Relaxed structures from a DFT study of a free-standing (100) film of 8 cation layers cut from tetragonal (P42/nmc) ZrO2; indexed on a 3.6 × 3.6 × 5.2 Å cell, with 1 × (O added as a peroxide) on each face per 37 Å² cell

They can include metastable forms, forms that only their symmetry keeps from distorting, and reference structures, such as a clean host or a free molecule. Many lattices were held, and may come from another functional. Learned potentials proposed many of the starting structures, and made any amorphous part.

A film (34 O and 16 Zr atoms), relaxed in r2SCAN+rVV10:
50
Lattice="5.2038 0 0 0 7.1895 0 0 0 27.2" pbc="T T F"
O 2.706 1.792 6.984
O 0.951 5.383 7.141
O 0.248 1.066 7.154
O 0.251 2.53 7.156
O 3.441 5.391 7.274
Zr 2.21 3.663 7.495
Zr 2.205 7.113 7.497
Zr 4.856 5.389 8.768
O 3.622 0.107 9.046
O 3.62 3.483 9.037
Zr 5.116 1.796 9.145
O 1.052 3.763 9.227
O 1.044 7.01 9.212
O 1.454 1.778 10.718
O 4.197 5.378 10.789
Zr 2.557 3.602 10.947
O 4.04 1.814 10.959
Zr 2.584 7.186 10.952
O 1.672 5.407 11.229
O 1.048 3.507 12.633
Zr 0.003 5.402 12.631
O 1.064 0.079 12.745
Zr 5.16 1.781 12.714
O 3.676 3.66 12.721
O 3.659 7.131 12.695
O 4.119 1.737 14.481
Zr 2.635 3.613 14.487
O 1.53 5.316 14.456
O 4.138 5.455 14.507
O 1.544 1.888 14.569
Zr 2.59 7.183 14.572
O 0.921 7.178 15.973
O 3.757 3.582 16.243
Zr 0.01 5.399 16.249
Zr 0.035 1.793 16.255
O 3.6 0.019 16.413
O 1.139 3.617 16.483
O 1.543 1.633 17.975
O 1.552 5.575 17.99
Zr 2.683 3.6 18.057
O 4.178 1.913 18.166
O 4.177 5.29 18.155
Zr 2.943 0.008 18.435
Zr 0.385 1.733 19.706
Zr 0.39 5.473 19.704
O 4.359 0.005 19.928
O 2.344 2.867 20.047
O 2.347 4.331 20.048
O 1.644 0.013 20.061
O 5.092 3.604 20.216

A film (34 O and 16 Zr atoms), relaxed in r2SCAN+rVV10:
50
Lattice="5.2038 0 0 0 7.1895 0 0 0 27.8" pbc="T T F"
O 3.28 1.064 7.02
O 3.279 2.531 7.022
O 0.354 5.394 7.346
O 0.719 1.798 7.486
O 2.836 5.392 7.476
Zr 1.517 3.697 7.732
Zr 1.517 7.089 7.731
Zr 4.219 1.798 8.875
Zr 4.171 5.394 8.98
O 0.064 3.615 9.184
O 0.065 7.172 9.185
O 2.734 0.055 9.335
O 2.734 3.544 9.335
O 3.772 1.798 11.03
O 3.732 5.395 11.075
O 1.222 1.798 11.212
O 1.209 5.394 11.184
Zr 2.24 0.008 11.39
Zr 2.242 3.589 11.39
Zr 4.94 1.801 12.719
Zr 4.954 5.391 12.735
O 0.781 3.6 12.937
O 0.781 7.187 12.942
O 3.462 0.015 13.014
O 3.462 3.583 13.011
O 4.343 1.812 14.789
O 4.343 5.38 14.787
O 1.821 1.796 14.864
O 1.821 5.397 14.859
Zr 2.851 0.004 15.065
Zr 2.865 3.594 15.081
Zr 0.359 1.806 16.41
Zr 0.361 5.387 16.411
O 1.392 0.001 16.617
O 1.379 3.597 16.589
O 4.073 0 16.725
O 4.032 3.597 16.77
O 5.07 1.851 18.465
O 5.07 5.341 18.465
O 2.535 1.78 18.616
O 2.535 5.413 18.616
Zr 3.632 0.001 18.821
Zr 3.584 3.597 18.925
Zr 1.082 1.698 20.068
Zr 1.083 5.496 20.069
O 4.967 0.003 20.325
O 1.881 3.596 20.314
O 2.245 0.001 20.455
O 4.524 2.864 20.779
O 4.523 4.331 20.78

A film (34 O and 16 Zr atoms), relaxed in r2SCAN+rVV10:
50
Lattice="5.2038 0 0 0 7.1895 0 0 0 27.8" pbc="T T F"
O 3.241 4.656 7.013
O 3.24 6.123 7.014
O 0.316 1.796 7.339
O 2.797 1.795 7.472
O 0.679 5.39 7.48
Zr 1.478 0.099 7.728
Zr 1.478 3.492 7.727
Zr 4.178 5.39 8.866
Zr 4.135 1.796 8.972
O 0.026 0.017 9.177
O 0.027 3.575 9.178
O 2.697 3.649 9.331
O 2.697 7.134 9.331
O 3.744 5.39 11.026
O 3.705 1.797 11.071
O 1.185 1.797 11.177
O 1.197 5.39 11.206
Zr 2.219 3.601 11.39
Zr 2.221 7.181 11.391
Zr 4.935 1.794 12.726
Zr 4.92 5.393 12.71
O 0.763 0.002 12.932
O 0.763 3.59 12.936
O 3.448 3.608 13.013
O 3.448 7.176 13.01
O 4.356 1.783 14.787
O 4.356 5.405 14.79
O 1.837 1.801 14.864
O 1.837 5.389 14.868
Zr 2.869 3.597 15.075
Zr 2.884 7.187 15.09
Zr 0.381 1.79 16.41
Zr 0.379 5.399 16.41
O 1.403 0 16.595
O 1.415 3.594 16.623
O 4.098 3.594 16.729
O 4.06 0.001 16.775
O 5.106 1.743 18.47
O 5.106 5.446 18.469
O 2.572 1.817 18.623
O 2.573 5.374 18.623
Zr 3.668 3.594 18.828
Zr 3.624 0.001 18.934
Zr 1.121 1.899 20.074
Zr 1.121 5.292 20.073
O 1.92 0.001 20.32
O 5.006 3.596 20.329
O 2.284 3.595 20.461
O 4.562 0.735 20.787
O 4.563 6.458 20.786
